Relaxed structures from a DFT study of Si on In's site at the In core of the 30° Shockley partial in InP (F-43m)

They can include metastable forms and reference structures, such as a clean host or a free molecule. Learned potentials proposed many of the starting structures, and made any amorphous part.

The defect in the dipole's cell (In287P288Si, charge +2, net moment 1 μB), relaxed in r2SCAN:
576
Lattice="22.3452 -20.4671 0.9988 21.172 20.4671 -0.9253 0 0 16.707" pbc="T T T"
P 13.006 9.791 -0.406
In 27.539 7.227 -0.253
P 27.513 9.778 -0.254
In 15.43 10.642 -0.284
In 29.909 10.638 -0.338
P 15.457 13.214 -0.267
P 17.893 6.392 -0.227
P 25.139 6.377 -0.194
In 20.311 7.229 -0.191
P 20.282 9.785 -0.206
In 22.695 10.63 -0.201
P 22.697 13.186 -0.161
In 17.887 14.046 -0.177
In 25.104 14.035 -0.196
In 25.208 3.825 -0.135
P 17.954 16.609 -0.086
P 25.127 16.59 -0.111
In 20.384 17.472 -0.059
In 15.861 0.442 0.036
In 22.946 0.416 0.027
P 13.523 -0.481 0.142
In 28.016 -2.98 0.236
In 13.55 -3.036 0.295
P 30.532 -7.224 0.391
P 32.982 -3.735 0.371
In 11.178 -6.568 0.486
In 32.948 -6.332 0.482
P 11.228 -4.054 0.497
P 8.74 -7.29 0.623
In 6.346 -3.012 0.742
In 35.421 -2.965 0.848
P 6.386 -0.448 0.876
In 4.053 0.466 0.998
P 42.919 -0.433 1.092
In 40.523 0.431 1.15
P 4.405 3 1.249
P 35.657 -0.424 1.3
In 6.859 3.83 1.308
P 6.92 6.387 1.423
In 35.961 3.928 1.525
P 9.973 -0.64 1.635
P 35.979 6.462 1.562
In 9.359 7.201 1.618
P 11.892 2.92 1.719
P 33.553 3.142 1.725
In 31.159 7.256 1.682
P 31.142 9.803 1.721
In 11.793 10.664 1.663
In 14.302 3.825 1.845
P 14.243 6.384 1.764
P 28.767 6.387 1.822
In 16.665 7.235 1.849
P 16.648 9.797 1.818
In 26.309 10.629 1.841
In 28.811 3.837 1.884
P 21.523 6.378 1.905
In 23.931 7.226 1.896
P 23.902 9.781 1.885
In 19.07 10.636 1.879
P 19.085 13.197 1.916
P 26.305 13.183 1.878
In 21.503 14.046 1.935
P 31.319 -0.453 2.046
P 19.183 2.977 1.954
P 26.428 2.967 1.952
In 21.594 3.824 1.97
P 21.557 16.606 2.027
In 23.972 17.469 2.002
P 24.205 -0.439 2.103
In 12.243 0.408 2.145
In 19.352 0.428 2.136
In 26.606 0.418 2.058
In 21.938 -16.617 2.25
P 16.952 -0.427 2.186
In 33.554 0.668 2.179
P 19.523 -17.481 2.295
P 22.005 -14.06 2.336
In 24.424 -13.21 2.342
In 22.003 -6.388 2.339
P 21.939 -3.832 2.262
In 17.105 -2.98 2.3
In 24.351 -2.991 2.269
In 17.217 -13.175 2.401
P 24.447 -10.65 2.373
P 17.208 -10.628 2.428
In 19.619 -9.785 2.377
In 26.868 -9.809 2.419
P 19.59 -7.231 2.358
P 26.861 -7.246 2.387
In 14.755 -6.405 2.448
P 14.711 -3.849 2.409
P 29.244 -3.838 2.36
In 31.666 -2.987 2.413
In 29.281 -6.404 2.463
In 9.963 -3.105 2.48
P 31.725 -10.687 2.561
In 12.378 -9.821 2.564
P 12.36 -7.274 2.608
P 34.162 -7.222 2.597
In 7.535 -6.441 2.72
In 36.598 -6.414 2.825
P 7.56 -3.89 2.78
In 7.818 0.425 2.807
P 36.66 -3.848 2.918
In 39.107 -3.015 3.017
P 2.95 -0.438 3.101
P 39.361 -0.462 3.244
In 0.558 0.435 3.158
In 37.005 0.419 3.353
P 8.133 2.925 3.38
P 37.114 2.984 3.574
In 10.592 3.721 3.747
P 10.583 6.306 3.728
In 34.781 7.286 3.668
In 32.34 4.005 3.812
P 32.352 6.519 3.796
In 12.999 7.209 3.834
P 13.004 9.785 3.772
In 29.934 10.639 3.826
In 27.556 7.239 3.917
P 27.528 9.79 3.917
In 15.428 10.635 3.902
P 15.452 13.202 3.929
P 15.527 2.97 3.97
P 30.016 2.982 3.969
In 17.951 3.821 4.027
In 25.215 3.823 4.037
P 17.884 6.38 3.95
P 25.155 6.378 3.978
In 20.304 7.225 3.987
P 20.283 9.784 3.968
In 22.697 10.635 3.975
P 22.711 13.195 4.013
In 17.879 14.039 4.01
In 25.122 14.052 3.979
In 30.091 0.422 4.127
P 22.819 2.97 4.063
P 17.937 16.6 4.115
P 25.185 16.613 4.062
In 20.362 17.462 4.128
P 27.733 -0.46 4.2
P 20.598 -0.434 4.207
In 15.664 0.425 4.237
In 22.994 0.419 4.186
P 23.122 -17.476 4.338
In 25.548 -16.616 4.343
In 20.726 -2.986 4.346
In 18.343 -16.61 4.4
P 25.625 -14.059 4.436
In 20.808 -13.201 4.432
P 23.21 -7.242 4.437
In 18.384 -6.39 4.45
P 18.324 -3.837 4.38
P 25.568 -3.849 4.379
In 27.984 -3.007 4.422
P 13.224 -0.437 4.37
P 18.396 -14.055 4.476
In 28.052 -13.216 4.503
P 28.088 -10.652 4.519
P 20.816 -10.644 4.464
In 16.008 -9.79 4.528
In 23.232 -9.799 4.458
P 15.98 -7.243 4.52
In 25.629 -6.406 4.464
In 13.478 -2.988 4.476
P 13.606 -10.647 4.624
In 30.515 -9.811 4.631
P 30.528 -7.233 4.57
P 32.984 -3.755 4.553
In 11.116 -6.362 4.671
In 32.949 -6.348 4.663
P 11.06 -3.772 4.689
P 8.739 -7.274 4.794
In 6.432 -3.003 4.91
In 35.439 -3.001 5.008
P 6.723 -0.442 5
In 4.275 0.424 5.139
P 42.862 -0.444 5.299
In 33.546 0.667 5.34
P 35.782 -0.466 5.436
In 40.48 0.434 5.384
P 4.44 2.978 5.414
In 6.881 3.81 5.465
P 6.93 6.374 5.586
In 35.969 3.918 5.674
P 35.981 6.455 5.742
In 9.362 7.197 5.787
In 11.793 10.661 5.841
P 11.841 2.885 5.927
P 33.562 3.132 5.859
P 14.229 6.359 5.945
In 31.141 7.293 5.911
P 31.135 9.832 5.916
In 14.273 3.793 6.034
In 28.795 3.847 6.043
P 28.758 6.397 6.005
In 16.655 7.219 6.027
P 16.645 9.783 5.999
In 26.31 10.622 6.015
P 19.192 2.977 6.127
P 26.415 2.967 6.135
In 21.601 3.822 6.143
P 21.527 6.377 6.077
In 23.937 7.222 6.066
P 23.903 9.776 6.058
In 19.069 10.627 6.056
P 19.091 13.188 6.092
P 26.3 13.174 6.058
In 21.508 14.043 6.108
P 31.421 -0.414 6.194
P 21.568 16.603 6.196
In 23.981 17.476 6.161
P 16.977 -0.435 6.282
P 24.161 -0.447 6.307
In 19.372 0.427 6.269
In 26.546 0.417 6.284
In 21.928 -16.614 6.434
P 21.928 -3.838 6.45
P 19.511 -17.479 6.482
P 22.001 -14.058 6.516
In 24.417 -13.202 6.522
P 19.584 -7.234 6.544
In 21.996 -6.393 6.522
P 14.714 -3.855 6.536
P 29.251 -3.829 6.535
In 17.106 -2.986 6.456
In 24.338 -2.998 6.453
In 17.217 -13.178 6.577
P 17.206 -10.63 6.613
P 24.445 -10.644 6.55
In 19.617 -9.788 6.558
In 26.868 -9.806 6.599
P 26.863 -7.243 6.564
In 14.762 -6.408 6.606
In 29.284 -6.397 6.639
In 31.672 -2.955 6.58
In 12.104 0.4 6.565
P 31.727 -10.692 6.737
In 12.378 -9.818 6.705
P 12.363 -7.274 6.7
P 34.159 -7.227 6.78
In 7.532 -6.462 6.904
In 9.928 -3.106 6.919
In 36.589 -6.402 7.015
P 7.529 -3.914 6.998
P 36.631 -3.832 7.126
In 39.076 -2.997 7.206
P 2.986 -0.429 7.197
In 7.676 0.442 7.232
In 0.59 0.434 7.289
P 39.243 -0.436 7.458
In 36.857 0.476 7.612
P 8.088 2.961 7.582
P 9.93 -0.632 7.742
P 37.087 3.019 7.763
In 34.767 7.293 7.843
In 10.56 3.74 7.943
P 10.574 6.32 7.908
P 13.006 9.787 7.948
In 32.35 3.893 7.984
P 32.365 6.44 7.971
In 12.996 7.211 8.011
In 29.912 10.635 8.018
P 15.557 2.975 8.143
P 29.991 3.003 8.138
P 17.894 6.39 8.126
In 27.542 7.229 8.101
P 20.284 9.783 8.146
P 27.514 9.779 8.099
In 15.43 10.638 8.079
P 15.458 13.207 8.107
P 22.81 2.966 8.246
In 17.969 3.837 8.198
In 25.209 3.821 8.221
P 25.142 6.374 8.159
In 20.313 7.227 8.161
In 22.698 10.628 8.151
P 22.7 13.184 8.191
In 17.888 14.043 8.181
In 25.106 14.033 8.156
P 25.129 16.588 8.241
In 30.175 0.468 8.253
P 17.954 16.605 8.276
In 20.382 17.47 8.299
P 20.546 -0.431 8.397
P 27.799 -0.442 8.359
In 15.863 0.441 8.389
In 22.949 0.414 8.384
P 23.136 -17.478 8.506
In 25.562 -16.618 8.503
In 20.706 -2.983 8.526
P 13.525 -0.481 8.495
In 18.333 -16.611 8.585
P 25.63 -14.061 8.603
In 20.805 -13.202 8.612
P 20.819 -10.646 8.642
In 23.234 -9.799 8.638
P 23.215 -7.242 8.614
In 18.368 -6.386 8.63
In 25.631 -6.402 8.64
P 18.3 -3.831 8.561
P 25.573 -3.843 8.554
In 13.552 -3.035 8.649
In 27.986 -2.993 8.591
P 18.393 -14.056 8.655
In 28.06 -13.229 8.67
P 28.089 -10.662 8.693
In 15.99 -9.788 8.706
P 15.959 -7.235 8.702
P 30.524 -7.239 8.746
P 32.966 -3.754 8.728
P 13.578 -10.625 8.802
In 30.515 -9.816 8.807
In 11.179 -6.568 8.841
In 32.941 -6.343 8.839
P 11.229 -4.053 8.851
P 8.742 -7.292 8.977
In 6.348 -3.014 9.093
In 35.399 -2.939 9.208
P 6.388 -0.45 9.229
In 4.055 0.465 9.351
P 42.912 -0.435 9.459
In 40.512 0.425 9.531
P 4.406 2.999 9.603
P 35.563 -0.394 9.667
In 6.86 3.829 9.662
P 6.921 6.387 9.778
In 35.936 3.91 9.875
P 35.974 6.449 9.913
P 9.974 -0.64 9.986
In 9.359 7.2 9.973
In 11.795 10.662 10.018
P 11.892 2.92 10.073
P 33.538 3.112 10.076
P 14.244 6.383 10.118
In 31.151 7.272 10.068
P 31.139 9.816 10.091
In 14.302 3.824 10.198
In 28.803 3.846 10.241
P 28.761 6.396 10.184
In 16.667 7.231 10.204
In 23.933 7.225 10.248
P 16.651 9.792 10.175
P 23.904 9.78 10.237
In 19.073 10.633 10.232
In 26.31 10.629 10.195
P 26.306 13.182 10.231
P 19.184 2.976 10.309
P 26.422 2.968 10.314
In 21.595 3.823 10.325
P 21.524 6.377 10.258
P 19.091 13.194 10.27
In 21.507 14.044 10.288
P 31.278 -0.46 10.375
In 26.589 0.417 10.442
P 21.563 16.603 10.381
In 23.976 17.467 10.354
P 16.953 -0.427 10.541
P 24.193 -0.441 10.473
In 12.244 0.408 10.498
In 19.354 0.427 10.492
In 21.938 -16.62 10.605
P 21.934 -3.835 10.62
In 24.345 -2.993 10.629
P 19.524 -17.487 10.651
P 22.003 -14.063 10.692
In 24.422 -13.213 10.697
P 24.443 -10.654 10.728
In 19.616 -9.788 10.731
P 26.853 -7.252 10.74
P 19.588 -7.235 10.714
In 21.999 -6.391 10.696
P 29.222 -3.849 10.71
In 17.106 -2.98 10.655
In 31.632 -2.977 10.744
In 17.21 -13.182 10.751
P 17.206 -10.634 10.781
In 26.864 -9.814 10.772
In 14.755 -6.403 10.803
In 29.273 -6.41 10.812
P 14.712 -3.848 10.764
In 9.963 -3.105 10.833
In 33.482 0.67 10.763
P 31.726 -10.688 10.918
In 12.378 -9.818 10.923
P 12.36 -7.271 10.965
P 34.164 -7.224 10.951
In 7.536 -6.442 11.074
P 7.561 -3.891 11.133
In 36.591 -6.39 11.186
In 7.821 0.426 11.159
P 36.642 -3.814 11.285
In 39.1 -3.014 11.373
P 2.955 -0.439 11.455
In 0.565 0.436 11.514
P 39.311 -0.46 11.621
In 36.937 0.401 11.714
P 8.134 2.926 11.734
P 37.119 2.967 11.91
In 34.779 7.276 12.018
In 10.593 3.722 12.101
P 10.584 6.307 12.083
P 13.006 9.787 12.126
In 32.361 3.976 12.16
P 32.358 6.493 12.169
In 13.001 7.21 12.188
In 29.929 10.648 12.19
P 15.526 2.97 12.324
P 30.021 2.989 12.317
P 17.886 6.378 12.304
P 25.151 6.38 12.335
In 20.304 7.224 12.34
In 27.55 7.244 12.275
P 20.285 9.783 12.322
P 27.525 9.794 12.275
In 15.429 10.639 12.254
In 22.699 10.634 12.328
P 15.455 13.209 12.277
In 25.124 14.052 12.333
P 22.817 2.97 12.421
In 17.951 3.82 12.381
In 25.212 3.826 12.396
P 22.714 13.194 12.366
In 17.884 14.039 12.362
P 25.188 16.613 12.415
In 30.131 0.429 12.468
P 17.943 16.6 12.463
In 20.367 17.462 12.479
P 20.596 -0.435 12.567
P 27.765 -0.446 12.576
In 15.663 0.425 12.591
In 22.99 0.42 12.553
P 23.126 -17.475 12.692
In 18.344 -16.613 12.749
In 25.551 -16.614 12.697
P 18.323 -3.839 12.736
P 25.575 -3.842 12.737
In 20.724 -2.988 12.703
P 13.223 -0.437 12.724
P 18.391 -14.059 12.828
P 25.627 -14.057 12.79
In 20.804 -13.201 12.786
P 20.816 -10.645 12.818
In 23.232 -9.797 12.813
P 23.214 -7.239 12.792
In 18.382 -6.393 12.805
In 25.633 -6.4 12.819
In 13.477 -2.987 12.831
In 27.991 -2.993 12.776
In 28.053 -13.213 12.857
P 28.09 -10.648 12.873
In 16.006 -9.796 12.881
P 15.979 -7.248 12.875
P 30.529 -7.226 12.92
P 32.974 -3.754 12.876
P 13.605 -10.656 12.979
In 30.516 -9.805 12.985
In 11.116 -6.36 13.027
In 32.949 -6.346 13.011
P 11.059 -3.77 13.044
P 8.737 -7.267 13.153
In 6.434 -3.003 13.262
In 35.391 -2.933 13.354
P 6.728 -0.442 13.352
In 4.282 0.426 13.491
Si 33.562 0.702 13.492
P 42.861 -0.443 13.649
In 40.482 0.44 13.729
P 35.562 -0.336 13.835
P 4.443 2.98 13.768
In 6.884 3.813 13.819
P 6.933 6.377 13.94
In 35.961 3.858 14.004
P 35.958 6.403 14.089
In 9.365 7.202 14.141
P 33.578 2.897 14.159
In 11.796 10.669 14.194
P 11.841 2.885 14.28
P 14.229 6.36 14.299
In 31.141 7.287 14.266
P 16.647 9.783 14.348
P 31.135 9.826 14.273
In 14.273 3.794 14.387
In 28.8 3.848 14.386
P 21.525 6.378 14.433
P 28.756 6.398 14.36
In 16.655 7.219 14.379
In 23.932 7.225 14.421
P 23.901 9.779 14.413
In 19.07 10.627 14.408
In 26.307 10.624 14.371
P 19.093 13.187 14.444
P 26.298 13.176 14.414
P 31.681 -0.282 14.461
P 19.19 2.977 14.482
P 26.42 2.971 14.491
In 21.598 3.824 14.499
In 21.51 14.043 14.46
P 21.571 16.603 14.547
In 23.983 17.476 14.513
P 16.973 -0.436 14.637
In 19.366 0.427 14.624
In 26.565 0.422 14.648
P 24.177 -0.443 14.668
P 19.516 -17.473 14.833
In 21.932 -16.608 14.786
P 21.933 -3.838 14.806
In 17.104 -2.988 14.81
In 24.344 -2.995 14.81
P 22.005 -14.051 14.868
In 17.197 -13.204 14.928
In 24.423 -13.192 14.875
P 24.456 -10.632 14.903
In 19.609 -9.797 14.912
P 19.583 -7.241 14.898
P 26.888 -7.215 14.916
In 21.996 -6.394 14.877
P 14.712 -3.857 14.89
P 29.308 -3.766 14.882
In 31.742 -2.882 14.908
In 12.103 0.401 14.919
P 17.198 -10.65 14.965
In 26.88 -9.784 14.952
In 14.761 -6.411 14.96
In 29.314 -6.353 14.989
P 31.73 -10.686 15.09
In 12.377 -9.822 15.057
P 12.362 -7.278 15.054
P 34.163 -7.216 15.129
In 7.528 -6.456 15.261
In 36.589 -6.376 15.348
In 9.927 -3.104 15.273
P 7.528 -3.909 15.353
P 36.63 -3.795 15.441
In 39.085 -2.987 15.548
P 2.992 -0.428 15.546
In 0.598 0.438 15.634
In 7.676 0.443 15.587
P 39.229 -0.425 15.788
In 36.848 0.497 15.938
P 8.089 2.962 15.936
P 9.929 -0.631 16.098
P 37.091 3.031 16.114
In 34.77 7.28 16.189
In 10.56 3.741 16.297
In 32.387 3.825 16.289
P 10.575 6.322 16.261
P 32.383 6.385 16.295
In 12.996 7.214 16.364
P 15.555 2.975 16.497
P 30.009 3.003 16.48
In 30.282 0.48 16.568
P 22.81 2.968 16.599
In 17.966 3.839 16.552
P 20.544 -0.431 16.749
P 27.882 -0.428 16.695
P 23.138 -17.475 16.858
In 18.339 -16.603 16.935
In 25.564 -16.614 16.856
P 18.299 -3.832 16.914
P 25.598 -3.83 16.906
In 20.706 -2.983 16.879
P 18.393 -14.05 17.007
P 25.633 -14.057 16.955
In 20.807 -13.197 16.963
In 28.062 -13.223 17.022
P 28.093 -10.654 17.046
P 20.823 -10.641 16.994
In 23.239 -9.792 16.99
P 23.226 -7.234 16.966
In 18.366 -6.388 16.982
In 25.644 -6.39 16.992
In 15.989 -9.794 17.057
P 15.958 -7.24 17.054
P 13.578 -10.637 17.151
In 30.518 -9.805 17.157
